Relaxed structures: P63/mmc Mg(0001) on Pnnm NiSb2(110)

15 cells of Mg(0001) on 4 of NiSb2(110), with [7-2-50] along [1-12]; the film is strained by −0.2% and −2.0% in the plane and +0.7% along its normal. The learned potential PET-MAD placed the film on the substrate, for up to three pairs of terminations. DFT then relaxed up to 6 Å on each side of the interface, with the rest of the substrate held and the rest of the film rigid, and the same atoms of each slab alone.

The interface (Mg75Ni24Sb48), relaxed in r2SCAN+rVV10:
147
Lattice="7.6959 8.1468 0 -7.6959 8.1468 0 0 0 38.4" pbc="T T F"
Sb -3.85 5.567 7.697
Sb -0.002 5.567 7.697
Sb 3.846 5.567 7.697
Sb -0.002 13.713 7.697
Sb 0 2.661 8.313
Sb -3.848 10.808 8.313
Sb 0 10.808 8.313
Sb 3.848 10.808 8.313
Sb -5.775 8.121 9.216
Sb -1.927 8.121 9.216
Sb 1.921 8.121 9.216
Sb 5.769 8.121 9.216
Ni -1.924 2.464 10.016
Ni 1.924 2.464 10.016
Ni -3.851 6.562 9.989
Ni -0.003 6.562 9.989
Ni 3.845 6.562 9.989
Ni -1.924 10.611 10.016
Ni 1.924 10.611 10.016
Ni -0.003 14.709 9.989
Sb -1.925 4.962 10.408
Sb 1.922 4.962 10.408
Sb -1.925 13.109 10.408
Sb 1.922 13.109 10.408
Sb 0.002 2.209 11.607
Sb -3.846 10.356 11.607
Sb 0.002 10.356 11.607
Sb 3.85 10.356 11.607
Sb -3.848 7.582 12.244
Sb 0 7.582 12.244
Sb 3.848 7.582 12.244
Sb 0 15.729 12.244
Sb -1.924 4.888 13.369
Sb 1.924 4.888 13.369
Sb -1.924 13.035 13.369
Sb 1.924 13.035 13.369
Ni -0.002 3.292 13.935
Ni -5.772 7.352 13.941
Ni -1.933 7.363 13.92
Ni 1.924 7.359 13.909
Ni 5.782 7.362 13.921
Ni -3.846 11.438 13.936
Ni -0.004 11.438 13.941
Ni 3.853 11.438 13.941
Sb -5.772 9.833 14.407
Sb -1.93 9.842 14.464
Sb 1.924 9.847 14.488
Sb 5.779 9.841 14.462
Sb -0.001 7.101 15.531
Sb 3.848 7.1 15.532
Sb -3.839 7.096 15.594
Sb -0.008 15.241 15.596
Sb -3.838 4.285 16.297
Sb -0.034 4.311 16.274
Sb 3.88 4.31 16.275
Sb -0.009 12.43 16.299
Sb -5.774 9.765 17.281
Sb -1.891 9.773 17.376
Sb 1.925 9.791 17.413
Sb 5.74 9.772 17.373
Ni 0.006 8.195 17.791
Ni 3.843 8.194 17.794
Ni 1.922 4.077 17.861
Ni 1.926 12.232 17.935
Ni 0.011 0.067 17.955
Ni -1.936 4.064 18.001
Ni -3.859 8.216 17.951
Ni -1.914 12.21 18.005
Sb -5.77 6.556 18.232
Sb 1.923 6.589 18.243
Sb -1.891 6.575 18.291
Sb 5.738 6.574 18.292
Mg 0.13 2.609 19.31
Mg -3.986 10.755 19.308
Mg -4.138 4.987 19.999
Mg 0.272 13.132 19.981
Mg -1.062 10.489 20.126
Mg 4.888 10.489 20.112
Mg 1.913 10.546 20.24
Mg -5.78 8.408 20.339
Mg 0.282 7.726 20.372
Mg 3.552 7.727 20.374
Mg 1.917 4.879 20.474
Mg -1.174 4.971 20.497
Mg -2.866 7.991 20.505
Mg 6.697 7.996 20.506
Mg -2.69 13.119 20.497
Mg 1.915 14.169 22.669
Mg -1.137 3.176 22.843
Mg 1.915 3.151 22.845
Mg -2.729 11.325 22.846
Mg 0.364 11.458 22.789
Mg 3.467 11.455 22.789
Mg 0.376 5.944 22.915
Mg 3.455 5.944 22.916
Mg -2.734 5.977 22.889
Mg -1.148 8.717 22.894
Mg 1.915 8.727 22.855
Mg 4.979 8.717 22.895
Mg -1.131 14.126 22.889
Mg 0.393 0.546 22.995
Mg -4.257 8.693 22.994
Mg 0.376 2.327 25.442
Mg -4.241 5.042 25.442
Mg -1.163 5.042 25.442
Mg 1.916 5.042 25.442
Mg -5.78 7.758 25.442
Mg -2.702 7.758 25.442
Mg 0.377 7.758 25.442
Mg 3.455 7.758 25.442
Mg 6.533 7.758 25.442
Mg -4.241 10.473 25.442
Mg -1.163 10.473 25.442
Mg 1.916 10.473 25.442
Mg 4.994 10.473 25.442
Mg -2.702 13.189 25.442
Mg 0.376 13.189 25.442
Mg 0.376 0.543 28.051
Mg -1.163 3.259 28.051
Mg 1.916 3.259 28.051
Mg -2.702 5.974 28.051
Mg 0.376 5.974 28.051
Mg 3.455 5.974 28.051
Mg -4.241 8.69 28.051
Mg -1.163 8.69 28.051
Mg 1.916 8.69 28.051
Mg 4.994 8.69 28.051
Mg -2.702 11.405 28.051
Mg 0.376 11.405 28.051
Mg 3.455 11.405 28.051
Mg -1.163 14.121 28.051
Mg 1.916 14.121 28.051
Mg 0.375 2.327 30.682
Mg -4.242 5.043 30.682
Mg -1.164 5.043 30.682
Mg 1.915 5.043 30.682
Mg -5.781 7.758 30.682
Mg -2.703 7.758 30.682
Mg 0.375 7.758 30.682
Mg 3.454 7.758 30.682
Mg 6.532 7.758 30.682
Mg -4.242 10.474 30.682
Mg -1.164 10.474 30.682
Mg 1.915 10.474 30.682
Mg 4.993 10.474 30.682
Mg -2.703 13.19 30.682
Mg 0.375 13.19 30.682

The strained slab of P63/mmc Mg(0001) alone (Mg75), relaxed in r2SCAN+rVV10:
75
Lattice="7.6959 8.1468 0 -7.6959 8.1468 0 0 0 24" pbc="T T F"
Mg 0.374 2.295 6.766
Mg -4.242 5.015 6.765
Mg -1.162 5.011 6.767
Mg 1.915 5.012 6.764
Mg -5.784 7.725 6.768
Mg -2.705 7.724 6.766
Mg 0.375 7.727 6.766
Mg 3.453 7.727 6.765
Mg 6.532 7.729 6.761
Mg -4.244 10.441 6.77
Mg -1.164 10.442 6.768
Mg 1.914 10.444 6.765
Mg 4.992 10.444 6.765
Mg -2.703 13.159 6.765
Mg 0.374 13.158 6.765
Mg 0.377 0.516 9.395
Mg -1.161 3.232 9.397
Mg 1.918 3.233 9.396
Mg -2.699 5.947 9.395
Mg 0.379 5.947 9.395
Mg 3.456 5.948 9.396
Mg -4.241 8.66 9.397
Mg -1.163 8.663 9.396
Mg 1.916 8.664 9.395
Mg 4.996 8.664 9.395
Mg -2.7 11.379 9.397
Mg 0.378 11.378 9.397
Mg 3.454 11.379 9.394
Mg -1.162 14.094 9.395
Mg 1.916 14.093 9.398
Mg 0.373 2.293 12
Mg -4.244 5.009 12
Mg -1.166 5.009 12
Mg 1.913 5.009 12
Mg -5.784 7.724 12
Mg -2.705 7.724 12
Mg 0.373 7.724 12
Mg 3.452 7.724 12
Mg 6.53 7.724 12
Mg -4.244 10.44 12
Mg -1.166 10.44 12
Mg 1.913 10.44 12
Mg 4.991 10.44 12
Mg -2.705 13.155 12
Mg 0.373 13.155 12
Mg 0.373 0.509 14.608
Mg -1.166 3.225 14.608
Mg 1.912 3.225 14.608
Mg -2.705 5.94 14.608
Mg 0.373 5.94 14.608
Mg 3.452 5.94 14.608
Mg -4.244 8.656 14.608
Mg -1.166 8.656 14.608
Mg 1.912 8.656 14.608
Mg 4.991 8.656 14.608
Mg -2.705 11.372 14.608
Mg 0.373 11.372 14.608
Mg 3.452 11.372 14.608
Mg -1.166 14.087 14.608
Mg 1.912 14.087 14.608
Mg 0.372 2.293 17.239
Mg -4.245 5.009 17.239
Mg -1.167 5.009 17.239
Mg 1.911 5.009 17.239
Mg -5.785 7.725 17.239
Mg -2.706 7.725 17.239
Mg 0.372 7.725 17.239
Mg 3.451 7.725 17.239
Mg 6.529 7.725 17.239
Mg -4.245 10.44 17.239
Mg -1.167 10.44 17.239
Mg 1.911 10.44 17.239
Mg 4.99 10.44 17.239
Mg -2.706 13.156 17.239
Mg 0.372 13.156 17.239

The interface (Mg75Ni24Sb48), relaxed in r2SCAN+rVV10:
147
Lattice="7.6959 8.1468 0 -7.6959 8.1468 0 0 0 38.4" pbc="T T F"
Sb -0.001 2.185 7.432
Sb -3.849 10.332 7.432
Sb -0.001 10.332 7.432
Sb 3.847 10.332 7.432
Sb -5.772 8.062 8.263
Sb -1.924 8.062 8.263
Sb 1.924 8.062 8.263
Sb 5.772 8.062 8.263
Ni -1.923 2.378 9.099
Ni 1.925 2.378 9.099
Ni -3.848 6.499 9.125
Ni 0 6.499 9.125
Ni 3.848 6.499 9.125
Ni -1.923 10.525 9.099
Ni 1.925 10.525 9.099
Ni 0 14.646 9.125
Sb -1.924 4.88 9.414
Sb 1.924 4.88 9.414
Sb -1.924 13.027 9.414
Sb 1.924 13.027 9.414
Sb 0.003 2.205 10.7
Sb -3.845 10.352 10.7
Sb 0.003 10.352 10.7
Sb 3.851 10.352 10.7
Sb -3.849 7.58 11.321
Sb -0.001 7.58 11.321
Sb 3.847 7.58 11.321
Sb -0.001 15.727 11.321
Sb -1.923 4.877 12.334
Sb 1.925 4.877 12.334
Sb -1.923 13.024 12.334
Sb 1.925 13.024 12.334
Ni 0 3.283 12.99
Ni -5.772 7.357 12.99
Ni -1.924 7.357 12.99
Ni 1.924 7.357 12.99
Ni 5.772 7.357 12.99
Ni -3.848 11.43 12.99
Ni 0 11.43 12.99
Ni 3.848 11.43 12.99
Sb -5.765 9.838 13.598
Sb -1.923 9.838 13.577
Sb 1.918 9.838 13.596
Sb 5.772 9.837 13.581
Sb 3.844 7.15 14.628
Sb 0.003 15.295 14.624
Sb -3.84 7.19 14.68
Sb -0.007 7.193 14.684
Sb -3.853 4.382 15.235
Sb 0.007 4.384 15.234
Sb 3.852 4.364 15.259
Sb -0.005 12.511 15.258
Sb -5.753 9.812 16.544
Sb 1.908 9.815 16.539
Sb 5.771 9.79 16.517
Sb -1.924 9.852 16.504
Ni 0.018 0.079 16.839
Ni 3.828 8.225 16.848
Ni -1.923 4.131 16.876
Ni 1.915 4.175 16.909
Ni 1.937 12.327 16.909
Ni -1.927 12.36 16.941
Ni -3.811 8.227 16.975
Ni -0.033 8.229 16.986
Sb 5.775 6.746 17.547
Sb -1.926 6.578 17.592
Sb -5.793 6.681 17.575
Sb 1.945 6.669 17.585
Sb -0.026 3.934 18.569
Sb 3.807 4.048 18.63
Sb 3.876 12.101 18.579
Sb 0.037 12.182 18.61
Mg -0.304 0.671 19.396
Mg -1.874 8.802 19.387
Mg 4.234 8.825 19.395
Mg -4.9 8.781 19.48
Mg 1.138 8.794 19.477
Mg -1.887 13.897 20.331
Mg -3.404 6.163 20.412
Mg -0.346 6.163 20.385
Mg 1.208 14.204 20.448
Mg 2.732 6.115 20.465
Mg -1.889 3.119 20.724
Mg 1.324 3.063 20.853
Mg 2.627 11.166 20.885
Mg -3.362 10.954 21.02
Mg -0.385 10.972 21.028
Mg 5.809 8.275 22.286
Mg -6.48 8.282 22.611
Mg 2.723 8.274 22.691
Mg -3.408 8.223 22.795
Mg -0.351 8.226 22.764
Mg -4.96 5.482 23.129
Mg -1.877 5.463 23.104
Mg 1.199 5.482 23.125
Mg 4.285 5.505 23.142
Mg -0.349 13.661 23.142
Mg -0.357 2.729 23.314
Mg 4.302 10.878 23.326
Mg -4.976 10.889 23.408
Mg 1.214 10.892 23.417
Mg -1.88 10.897 23.454
Mg -0.34 0.945 25.759
Mg -1.879 3.661 25.759
Mg 1.199 3.661 25.759
Mg -3.418 6.377 25.759
Mg -0.34 6.377 25.759
Mg 2.738 6.377 25.759
Mg 5.817 6.377 25.759
Mg -4.958 9.092 25.759
Mg -1.879 9.092 25.759
Mg 1.199 9.092 25.759
Mg 4.278 9.092 25.759
Mg -3.418 11.808 25.759
Mg -0.34 11.808 25.759
Mg 2.738 11.808 25.759
Mg 1.199 14.523 25.759
Mg -0.34 2.729 28.368
Mg -4.958 5.445 28.368
Mg -1.879 5.445 28.368
Mg 1.199 5.445 28.368
Mg 4.277 5.445 28.368
Mg -6.497 8.16 28.368
Mg -3.418 8.16 28.368
Mg -0.34 8.16 28.368
Mg 2.738 8.16 28.368
Mg 5.817 8.16 28.368
Mg -4.958 10.876 28.368
Mg -1.879 10.876 28.368
Mg 1.199 10.876 28.368
Mg 4.277 10.876 28.368
Mg -0.34 13.592 28.368
Mg -0.341 0.945 30.999
Mg -1.88 3.661 30.999
Mg 1.198 3.661 30.999
Mg -3.42 6.376 30.999
Mg -0.341 6.376 30.999
Mg 2.737 6.376 30.999
Mg 5.816 6.376 30.999
Mg -4.959 9.092 30.999
Mg -1.88 9.092 30.999
Mg 1.198 9.092 30.999
Mg 4.276 9.092 30.999
Mg -3.42 11.807 30.999
Mg -0.341 11.807 30.999
Mg 2.737 11.807 30.999
Mg 1.198 14.523 30.999

The interface (Mg75Ni24Sb48), relaxed in r2SCAN+rVV10:
147
Lattice="7.6959 8.1468 0 -7.6959 8.1468 0 0 0 38.4" pbc="T T F"
Sb -1.926 3.24 7.635
Sb 1.922 3.24 7.635
Sb -1.926 11.387 7.635
Sb 1.922 11.387 7.635
Ni -0.003 1.693 8.218
Ni -3.851 9.839 8.218
Ni -0.003 9.839 8.218
Ni 3.845 9.839 8.218
Ni -1.925 5.647 8.299
Ni 1.923 5.647 8.299
Ni -1.925 13.793 8.299
Ni 1.923 13.793 8.299
Sb -5.774 8.177 8.485
Sb -1.926 8.177 8.485
Sb 1.922 8.177 8.485
Sb 5.77 8.177 8.485
Sb -3.848 5.512 9.778
Sb 0 5.512 9.778
Sb 3.848 5.512 9.778
Sb 0 13.659 9.778
Sb 0 2.738 10.441
Sb -3.848 10.885 10.441
Sb 0 10.885 10.441
Sb 3.848 10.885 10.441
Sb -5.772 8.16 11.388
Sb -1.924 8.16 11.388
Sb 1.924 8.16 11.388
Sb 5.772 8.16 11.388
Ni -1.925 2.477 12.106
Ni 1.923 2.477 12.106
Ni -3.848 6.568 12.077
Ni 0 6.568 12.077
Ni 3.848 6.568 12.077
Ni -1.925 10.624 12.106
Ni 1.923 10.624 12.106
Ni 0 14.714 12.077
Sb -1.924 4.962 12.651
Sb 1.924 4.962 12.651
Sb -1.924 13.109 12.651
Sb 1.924 13.109 12.651
Sb 0.001 2.215 13.783
Sb -3.853 10.362 13.783
Sb -0.009 10.399 13.805
Sb 3.855 10.399 13.805
Sb -3.852 7.593 14.384
Sb -0.011 7.623 14.373
Sb 3.854 7.623 14.373
Sb -0.004 15.74 14.383
Sb -1.901 4.879 15.502
Sb 1.92 4.893 15.456
Sb -1.957 13.026 15.502
Sb 1.919 13.01 15.524
Ni 0.006 3.264 16.033
Ni -5.777 7.333 16.035
Ni -1.919 7.364 16.041
Ni 1.921 7.393 16.019
Ni 5.759 7.364 16.041
Ni -3.864 11.411 16.034
Ni -0.023 11.437 16.085
Ni 3.862 11.437 16.084
Sb -5.777 9.798 16.815
Sb 1.92 9.875 16.822
Sb -1.948 9.839 16.867
Sb 5.786 9.839 16.871
Sb -3.852 7.206 17.718
Sb 0.005 7.212 17.705
Sb 3.835 7.213 17.709
Sb -0.006 15.351 17.717
Sb 0.306 4.332 18.244
Sb 3.525 4.331 18.246
Sb -3.606 4.342 18.363
Sb -0.262 12.489 18.364
Mg 1.898 8.842 19.679
Mg -1.232 8.92 19.898
Mg 5.021 8.923 19.918
Mg 0.374 0.81 20.054
Mg -4.284 8.955 20.055
Mg 1.899 14.116 20.053
Mg -1.338 3.467 20.414
Mg -2.712 6.25 20.43
Mg -2.563 11.607 20.429
Mg -1.194 14.393 20.419
Mg 1.9 3.457 20.532
Mg 0.353 6.251 20.523
Mg 3.436 6.251 20.523
Mg 3.345 11.333 20.744
Mg 0.438 11.323 20.753
Mg -5.804 8.003 22.717
Mg -2.715 8.069 22.849
Mg 0.357 8.145 22.828
Mg 3.425 8.142 22.831
Mg 6.498 8.066 22.846
Mg -4.272 5.328 22.944
Mg 0.36 13.474 22.942
Mg 0.355 2.574 22.959
Mg -1.188 5.328 22.977
Mg 1.892 5.341 23.009
Mg 4.973 5.329 22.977
Mg -4.268 10.721 22.963
Mg 5.023 10.741 23.048
Mg -1.238 10.742 23.055
Mg 1.895 10.754 23.17
Mg 0.354 0.82 25.522
Mg -1.185 3.536 25.522
Mg 1.893 3.536 25.522
Mg -5.803 6.252 25.522
Mg -2.724 6.252 25.522
Mg 0.354 6.252 25.522
Mg 3.433 6.252 25.522
Mg -4.263 8.967 25.522
Mg -1.185 8.967 25.522
Mg 1.893 8.967 25.522
Mg 4.972 8.967 25.522
Mg -2.724 11.683 25.522
Mg 0.354 11.683 25.522
Mg 3.432 11.683 25.522
Mg -1.185 14.398 25.522
Mg 0.354 2.604 28.131
Mg -4.264 5.32 28.131
Mg -1.185 5.32 28.131
Mg 1.893 5.32 28.131
Mg 4.972 5.32 28.131
Mg -5.803 8.035 28.131
Mg -2.724 8.035 28.131
Mg 0.354 8.035 28.131
Mg 3.432 8.035 28.131
Mg 6.511 8.035 28.131
Mg -4.264 10.751 28.131
Mg -1.185 10.751 28.131
Mg 1.893 10.751 28.131
Mg 4.972 10.751 28.131
Mg 0.354 13.467 28.131
Mg 0.353 0.82 30.761
Mg -1.186 3.536 30.761
Mg 1.892 3.536 30.761
Mg -5.804 6.251 30.761
Mg -2.725 6.251 30.761
Mg 0.353 6.251 30.761
Mg 3.431 6.251 30.761
Mg -4.265 8.967 30.761
Mg -1.186 8.967 30.761
Mg 1.892 8.967 30.761
Mg 4.971 8.967 30.761
Mg -2.725 11.682 30.761
Mg 0.353 11.682 30.761
Mg 3.431 11.682 30.761
Mg -1.186 14.398 30.761
